Relaxed structures: Fm-3m Cu(100) on Cmce Ba5Sb4(100)

13 cells of Cu(100) on 1 of Ba5Sb4(100), with [05-1] along [010]; the film is strained by +0.1% and −0.4% in the plane and +0.3% along its normal. The learned potential PET-MAD placed the film on the substrate, for up to three pairs of terminations. DFT then relaxed up to 6 Å on each side of the interface, with the rest of the substrate held and the rest of the film rigid, and the same atoms of each slab alone.

The interface (Ba30Cu91Sb24), relaxed in r2SCAN+rVV10:
145
Lattice="9.0642 0 0 0 9.1066 0 0 0 50.4" pbc="T T F"
Sb 9.062 -0.001 6.584
Sb 4.533 4.553 6.588
Ba 2.857 1.688 7.477
Ba 7.39 2.866 7.483
Ba 1.677 6.245 7.478
Ba 6.205 7.418 7.483
Sb 5.549 1.024 9.982
Sb 1.018 3.528 9.98
Sb 8.053 5.58 9.981
Sb 3.52 8.085 9.987
Ba 4.533 4.554 10.075
Ba 9.063 9.105 10.074
Ba 2.992 1.511 12.621
Ba 7.524 3.042 12.621
Ba 1.54 6.064 12.621
Ba 6.072 7.596 12.621
Sb 0 0 13.557
Sb 4.532 4.553 13.557
Sb 4.532 0 15.387
Sb 0 4.553 15.387
Ba 7.524 1.511 16.323
Ba 2.992 3.042 16.323
Ba 6.072 6.064 16.323
Ba 1.54 7.596 16.323
Ba 4.532 0 18.925
Sb 1.024 1.03 18.925
Sb 5.556 3.524 18.925
Ba 0 4.553 18.925
Sb 3.509 5.583 18.925
Sb 8.041 8.077 18.925
Ba 7.524 1.511 21.528
Ba 2.992 3.042 21.528
Ba 6.072 6.064 21.528
Ba 1.54 7.596 21.528
Sb 4.532 0 22.463
Sb 0 4.553 22.463
Sb 0 0 24.293
Sb 4.532 4.553 24.293
Ba 2.992 1.511 25.229
Ba 7.524 3.042 25.229
Ba 1.54 6.064 25.229
Ba 6.072 7.596 25.229
Ba 9.058 0.03 27.74
Ba 4.469 4.573 27.749
Sb 5.599 1.039 27.848
Sb 0.95 3.537 27.825
Sb 3.515 8.056 27.835
Sb 7.925 5.605 27.868
Ba 3.039 1.568 30.274
Ba 1.347 6.159 30.34
Ba 7.368 3.006 30.468
Ba 6.057 7.55 30.507
Sb 0.226 0.164 31.212
Sb 4.126 4.587 31.253
Cu 1.911 4.152 33.134
Cu 2.577 0.577 33.24
Cu 0.498 2.025 33.154
Cu 4.008 2.738 33.196
Cu 3.335 6.303 33.169
Cu 1.129 7.647 33.216
Cu 6.044 1.372 33.306
Cu 5.54 4.858 33.297
Cu 8.815 5.496 33.28
Cu 4.716 8.389 33.317
Cu 8.001 9.032 33.316
Cu 7.507 3.414 33.426
Cu 6.789 6.928 33.431
Cu 2.244 2.387 34.947
Cu 1.557 5.897 34.948
Cu 0.832 0.292 35.038
Cu 4.285 1.018 35.011
Cu 0.231 3.762 34.997
Cu 3.634 4.502 35.001
Cu 2.918 7.964 34.993
Cu 7.831 1.678 35.068
Cu 5.703 3.086 35.068
Cu 7.134 5.179 35.114
Cu 5.007 6.59 35.064
Cu 8.541 7.294 35.075
Cu 6.402 8.707 35.099
Cu 2.578 0.631 36.787
Cu 6.053 1.344 36.819
Cu 0.521 2.042 36.804
Cu 3.955 2.744 36.799
Cu 7.492 3.429 36.814
Cu 1.905 4.146 36.783
Cu 5.361 4.834 36.813
Cu 8.89 5.527 36.801
Cu 3.27 6.236 36.8
Cu 6.771 6.942 36.831
Cu 1.204 7.636 36.804
Cu 4.655 8.352 36.806
Cu 8.17 9.049 36.819
Cu 0.844 0.286 38.584
Cu 4.33 0.987 38.584
Cu 7.816 1.687 38.584
Cu 2.238 2.388 38.584
Cu 5.724 3.088 38.584
Cu 0.146 3.789 38.584
Cu 3.633 4.489 38.584
Cu 7.119 5.19 38.584
Cu 1.541 5.89 38.584
Cu 5.027 6.591 38.584
Cu 8.513 7.291 38.584
Cu 2.935 7.992 38.584
Cu 6.422 8.692 38.584
Cu 2.586 0.637 40.342
Cu 6.073 1.338 40.342
Cu 0.495 2.038 40.342
Cu 3.981 2.739 40.342
Cu 7.467 3.439 40.342
Cu 1.889 4.14 40.342
Cu 5.375 4.84 40.342
Cu 8.862 5.541 40.342
Cu 3.284 6.241 40.342
Cu 6.77 6.942 40.342
Cu 1.192 7.642 40.342
Cu 4.678 8.343 40.342
Cu 8.164 9.043 40.342
Cu 0.841 0.285 42.123
Cu 4.327 0.985 42.123
Cu 7.814 1.686 42.123
Cu 2.236 2.386 42.123
Cu 5.722 3.087 42.123
Cu 0.144 3.787 42.123
Cu 3.63 4.488 42.123
Cu 7.116 5.188 42.123
Cu 1.538 5.889 42.123
Cu 5.025 6.589 42.123
Cu 8.511 7.29 42.123
Cu 2.933 7.99 42.123
Cu 6.419 8.691 42.123
Cu 2.584 0.634 43.844
Cu 6.071 1.335 43.844
Cu 0.493 2.035 43.844
Cu 3.979 2.736 43.844
Cu 7.465 3.436 43.844
Cu 1.887 4.136 43.844
Cu 5.373 4.837 43.844
Cu 8.86 5.538 43.844
Cu 3.282 6.238 43.844
Cu 6.768 6.939 43.844
Cu 1.19 7.639 43.844
Cu 4.676 8.34 43.844
Cu 8.162 9.04 43.844

The strained slab of Fm-3m Cu(100) alone (Cu91), relaxed in r2SCAN+rVV10:
91
Lattice="9.0642 0 0 0 9.1066 0 0 0 24" pbc="T T F"
Cu 2.558 0.633 6.71
Cu 6.043 1.334 6.71
Cu 0.465 2.034 6.71
Cu 3.951 2.734 6.71
Cu 7.437 3.436 6.71
Cu 1.86 4.136 6.709
Cu 5.345 4.836 6.71
Cu 8.832 5.537 6.71
Cu 3.254 6.238 6.709
Cu 6.741 6.937 6.709
Cu 1.162 7.639 6.71
Cu 4.649 8.339 6.71
Cu 8.134 9.04 6.71
Cu 0.814 0.283 8.441
Cu 4.3 0.984 8.442
Cu 7.786 1.685 8.442
Cu 2.208 2.384 8.441
Cu 5.694 3.085 8.441
Cu 0.117 3.786 8.441
Cu 3.602 4.487 8.441
Cu 7.089 5.187 8.441
Cu 1.511 5.888 8.441
Cu 4.997 6.588 8.441
Cu 8.484 7.288 8.441
Cu 2.906 7.989 8.441
Cu 6.392 8.689 8.441
Cu 2.557 0.634 10.22
Cu 6.043 1.334 10.22
Cu 0.466 2.035 10.22
Cu 3.952 2.736 10.22
Cu 7.438 3.436 10.22
Cu 1.86 4.136 10.22
Cu 5.346 4.837 10.22
Cu 8.833 5.537 10.22
Cu 3.254 6.238 10.22
Cu 6.741 6.938 10.22
Cu 1.163 7.639 10.22
Cu 4.649 8.339 10.22
Cu 8.136 9.04 10.22
Cu 0.815 0.284 12.001
Cu 4.301 0.984 12.001
Cu 7.787 1.685 12.001
Cu 2.209 2.385 12.001
Cu 5.695 3.086 12.001
Cu 0.117 3.786 12.001
Cu 3.604 4.487 12.001
Cu 7.09 5.187 12.001
Cu 1.512 5.888 12.001
Cu 4.998 6.588 12.001
Cu 8.484 7.289 12.001
Cu 2.906 7.99 12.001
Cu 6.393 8.69 12.001
Cu 2.557 0.635 13.759
Cu 6.044 1.335 13.759
Cu 0.466 2.036 13.759
Cu 3.952 2.736 13.759
Cu 7.438 3.437 13.759
Cu 1.86 4.137 13.759
Cu 5.346 4.838 13.759
Cu 8.833 5.538 13.759
Cu 3.255 6.239 13.759
Cu 6.741 6.939 13.759
Cu 1.163 7.64 13.759
Cu 4.649 8.34 13.759
Cu 8.135 9.041 13.759
Cu 0.812 0.282 15.54
Cu 4.298 0.983 15.54
Cu 7.785 1.683 15.54
Cu 2.207 2.384 15.54
Cu 5.693 3.084 15.54
Cu 0.115 3.785 15.54
Cu 3.601 4.485 15.54
Cu 7.087 5.186 15.54
Cu 1.509 5.886 15.54
Cu 4.996 6.587 15.54
Cu 8.482 7.287 15.54
Cu 2.904 7.988 15.54
Cu 6.39 8.688 15.54
Cu 2.555 0.632 17.261
Cu 6.042 1.332 17.261
Cu 0.464 2.033 17.261
Cu 3.95 2.733 17.261
Cu 7.436 3.434 17.261
Cu 1.858 4.134 17.261
Cu 5.344 4.835 17.261
Cu 8.831 5.535 17.261
Cu 3.253 6.236 17.261
Cu 6.739 6.936 17.261
Cu 1.161 7.637 17.261
Cu 4.647 8.337 17.261
Cu 8.133 9.038 17.261
